Relaxed surfaces of HgBe2P2 (P-3m1)

Miller indices refer to the conventional cell with roughly a = 3.7 Å, c = 6.6 Å. A slab's termination, or an adsorbate's site, needn't be the most stable one. Unless it was free, the lattice is the bulk crystal's, which may come from another functional.

A (11-21) slab (14 Be, 7 Hg and 14 P atoms), relaxed in r2SCAN+rVV10 with the first 13 atoms held:
35
Lattice="6.3273 0 0 3.1636 6.8903 0 0 0 25.9734" pbc="T T F"
Be 5.273 1.021 10.778
Be 7.382 2.48 11.179
P 5.273 3.154 11.364
Hg 3.164 4.954 11.859
P 7.382 6.753 12.354
Be 2.109 0.537 12.539
Be 4.218 1.996 12.94
P 2.109 2.67 13.125
Hg 6.327 4.469 13.62
P 4.218 6.269 14.115
Be 5.273 0.053 14.3
Be 1.055 1.511 14.701
P 5.273 2.185 14.886
P 0.795 0.984 6.658
Hg 4.654 5.662 7.16
Be 5.186 1.411 7.332
P 5.349 3.468 7.614
Be 7.295 2.704 7.801
P 3.973 0.635 8.835
Be 1.814 0.866 8.778
Hg 7.747 5.243 9.087
Be 4.402 2.858 9.445
P 2.251 3.011 9.474
P 0.952 0.21 10.659
P 7.246 6.34 15.979
Be 5.1 6.54 16.024
Hg 7.992 4.105 16.43
P 2.25 1.833 16.728
Be 4.399 1.585 16.767
Be 8.546 6.665 17.641
P 4.167 5.925 17.851
Be 1.139 1.09 18.368
Hg 4.776 3.715 18.352
P 5.432 1.474 18.845
Hg 2.588 1.494 20.305

A (01-11) slab (24 Be, 12 Hg and 24 P atoms), relaxed in r2SCAN+rVV10 with the first 30 atoms held:
60
Lattice="7.3061 0 0 -1.8265 7.3586 0 0 0 31.278" pbc="T T F"
Be 1.827 5.49 11.53
Be 5.48 5.49 11.53
Hg 0 2.72 11.681
Hg 3.653 2.72 11.681
Be 0 7.309 11.832
Be 3.653 7.309 11.832
P 0 5.312 12.783
P 3.653 5.312 12.783
P 1.827 1.488 13.436
P 5.48 1.488 13.436
Be 0 6.85 14.386
Be 3.653 6.85 14.386
Hg 1.827 4.08 14.537
Hg 5.48 4.08 14.537
Be 0 1.31 14.688
Be 3.653 1.31 14.688
P 1.827 6.672 15.639
P 5.48 6.672 15.639
P 0 2.848 16.292
P 3.653 2.848 16.292
Be 0 0.852 17.243
Be 3.653 0.852 17.243
Hg 0 5.44 17.394
Hg 3.653 5.44 17.394
Be 1.827 2.671 17.545
Be 5.48 2.671 17.545
P 1.827 0.674 18.495
P 5.48 0.674 18.495
P 1.827 4.209 19.148
P 5.48 4.209 19.148
P 0.154 3.111 6.803
Hg 6.32 1.012 7.356
P 4.581 5.901 7.504
Hg 1.976 1.701 7.582
Be 2.687 5.941 8.414
Be 0.348 3.911 8.745
P 0.937 7.025 8.67
Be 4.095 4.461 8.995
Be -1.194 6.246 9.114
P 2.173 4.221 9.821
P 5.904 4.111 9.919
P 0.003 0.212 10.697
P 3.557 0.261 10.655
Be 1.846 2.088 20.119
Be 5.534 2.129 20.134
Be 3.645 3.791 20.163
Be 0 3.852 20.292
Hg 1.706 6.933 20.385
Hg 5.109 6.902 20.742
P 0.052 1.939 21.293
Be 1.858 4.857 21.349
P 3.698 2.025 21.357
Be 5.479 4.754 21.387
P 3.649 4.199 22.309
P 0.033 4.563 22.448
Be 0.523 2.59 23.226
Be 3.252 2.358 23.417
Hg -0.023 6.863 23.461
Hg 5.541 1.859 24.31
P 1.733 1.636 24.642

A (01-13) slab (48 Be, 24 Hg and 48 P atoms), relaxed in r2SCAN+rVV10 with the first 52 atoms held:
120
Lattice="11.7283 0 0 2.2756 14.4339 0 0 0 24.7084" pbc="T T F"
P 8.453 2.365 10.379
Be 0.822 3.569 10.381
P 9.022 5.974 10.379
Be 1.391 7.177 10.381
P 9.591 9.582 10.379
Be 1.96 10.785 10.381
P 10.16 13.191 10.379
Be 2.529 14.394 10.381
Hg 5.689 2.801 10.699
Hg 6.258 6.41 10.699
Hg 6.827 10.018 10.699
Hg 7.396 13.627 10.699
Be 10.556 2.034 11.016
P 2.925 3.237 11.018
Be 11.125 5.642 11.016
P 3.494 6.845 11.018
Be 11.694 9.251 11.016
P 4.063 10.454 11.018
Be 12.263 12.859 11.016
P 4.632 14.062 11.018
P 10.729 0.158 12.193
Be 3.098 1.361 12.196
P 11.298 3.766 12.193
Be 3.667 4.969 12.196
P 11.867 7.375 12.193
Be 4.236 8.578 12.196
P 12.436 10.983 12.193
Be 4.805 12.186 12.196
Hg 7.965 0.593 12.513
Hg 8.534 4.202 12.513
Hg 9.103 7.81 12.513
Hg 9.671 11.419 12.513
P 5.201 1.029 12.832
Be 1.672 3.435 12.83
P 5.77 4.638 12.832
Be 2.241 7.043 12.83
P 6.338 8.246 12.832
Be 2.81 10.651 12.83
P 6.907 11.855 12.832
Be 3.379 14.26 12.83
P 1.845 1.558 14.007
Be 5.942 2.761 14.01
P 2.414 5.167 14.007
Be 6.511 6.37 14.01
P 2.983 8.775 14.007
Be 7.08 9.978 14.01
P 3.552 12.384 14.007
Be 7.649 13.587 14.01
Hg 10.809 1.994 14.327
Hg 11.378 5.602 14.327
Hg 11.947 9.211 14.327
Hg 12.516 12.819 14.327
P 9.065 0.386 7.209
P 9.634 3.991 7.205
P 10.215 7.603 7.207
P 10.783 11.216 7.208
P 6.872 0.801 7.475
P 7.441 4.408 7.473
P 8.023 8.016 7.466
P 8.591 11.627 7.465
Hg 4.759 3.33 7.839
Hg 5.329 6.945 7.858
Hg 5.917 10.549 7.859
Hg 6.467 14.136 7.854
Be 10.065 2.084 7.974
Be 10.637 5.689 7.963
Be 11.216 9.3 7.954
Be 11.769 12.913 7.988
Hg 4.082 12.687 8.233
Hg 2.388 1.862 8.255
Hg 2.953 5.484 8.26
Hg 3.536 9.112 8.297
Be 7.09 2.599 8.683
Be 7.665 6.209 8.677
Be 8.236 9.814 8.677
Be 8.797 13.422 8.684
Be 8.164 0.559 9.178
P 11.779 1.804 9.174
Be 8.733 4.167 9.177
P 12.342 5.408 9.176
Be 9.309 7.774 9.176
P 12.911 9.016 9.174
Be 9.876 11.385 9.177
P 13.487 12.632 9.177
Be 3.933 1.223 14.731
Be 4.492 4.843 14.718
Be 5.11 8.454 14.713
Be 5.673 12.031 14.705
P 7.872 2.46 14.835
P 8.474 6.024 14.804
P 9.422 9.602 14.813
P 9.659 13.293 14.829
P 5.973 10.15 15.824
P 4.776 2.95 15.882
P 5.25 6.506 15.884
Be 8.974 7.78 15.929
Be 9.568 11.457 15.949
P 6.462 13.831 15.895
Be 7.785 0.648 15.973
Be 8.339 4.221 15.977
Hg 2.228 3.35 16.066
Be 9.477 2.207 16.303
Be 10.06 5.788 16.333
Be 11.195 13.054 16.416
Be 7.123 6.248 16.828
Be 10.451 9.431 16.757
Hg 4.299 12.876 16.947
Be 6.58 2.663 16.956
Hg 3.528 8.076 16.976
Be 8.273 13.512 16.964
Be 7.629 9.887 17.095
P 9.184 0.474 17.608
P 9.727 3.984 17.618
Hg 2.888 10.644 17.563
P 10.227 7.499 17.673
P 10.871 11.312 17.675
P 8.055 7.89 17.879
P 8.666 11.607 17.903
P 7.028 0.786 17.988
P 7.591 4.348 17.999

A (01-12) slab (24 Be, 12 Hg and 24 P atoms), relaxed in r2SCAN+rVV10 with the first 24 atoms held:
60
Lattice="3.653 0 0 0 18.3494 0 0 0 27.8856" pbc="T T F"
Be 0 8.771 11.652
Be 0 17.946 11.652
Be 1.827 6.949 11.931
Be 1.827 16.123 11.931
P 0 1.557 12.697
P 0 10.732 12.697
Hg 0 4.364 12.937
Hg 0 13.538 12.937
P 0 7.17 13.177
P 0 16.344 13.177
Be 1.827 1.778 13.943
Be 1.827 10.953 13.943
Be 0 9.131 14.222
Be 0 18.305 14.222
P 1.827 3.739 14.988
P 1.827 12.914 14.988
Hg 1.827 6.545 15.228
Hg 1.827 15.72 15.228
P 1.827 0.177 15.468
P 1.827 9.352 15.468
Be 0 3.96 16.234
Be 0 13.135 16.234
Be 1.827 2.138 16.513
Be 1.827 11.312 16.513
Be 0 4.799 7.124
Hg 0 10.068 7.088
P 0 13.723 7.579
Hg 0 0.229 7.694
P 0 2.959 7.891
P 0 6.652 7.86
P 0 15.89 8.132
Be 1.827 13.229 8.615
Be 1.827 3.538 8.845
Be 1.827 7.179 8.778
Be 1.827 16.122 9.255
Be 0 5.108 9.441
Hg 1.827 11.006 9.521
Be 0 14.293 9.689
P 1.827 8.504 10.429
P 1.827 17.866 10.445
P 1.827 4.833 10.61
Hg 1.827 2.088 10.729
P 1.827 14.319 10.748
P 0 5.85 17.383
Hg 0 8.665 17.579
P 0 11.259 17.729
P 0 2.485 17.862
P 0 13.796 18.32
Be 1.827 5.665 18.526
Hg 1.827 0.749 18.686
Be 1.827 12.794 18.908
Be 0 4.069 19.33
Be 0 6.948 19.268
Hg 0 16.078 19.317
Be 0 12.01 19.796
P 1.827 4.474 20.36
P 1.827 6.762 20.37
P 1.827 17.401 20.369
Hg 1.827 9.326 20.545
P 1.827 11.75 20.872
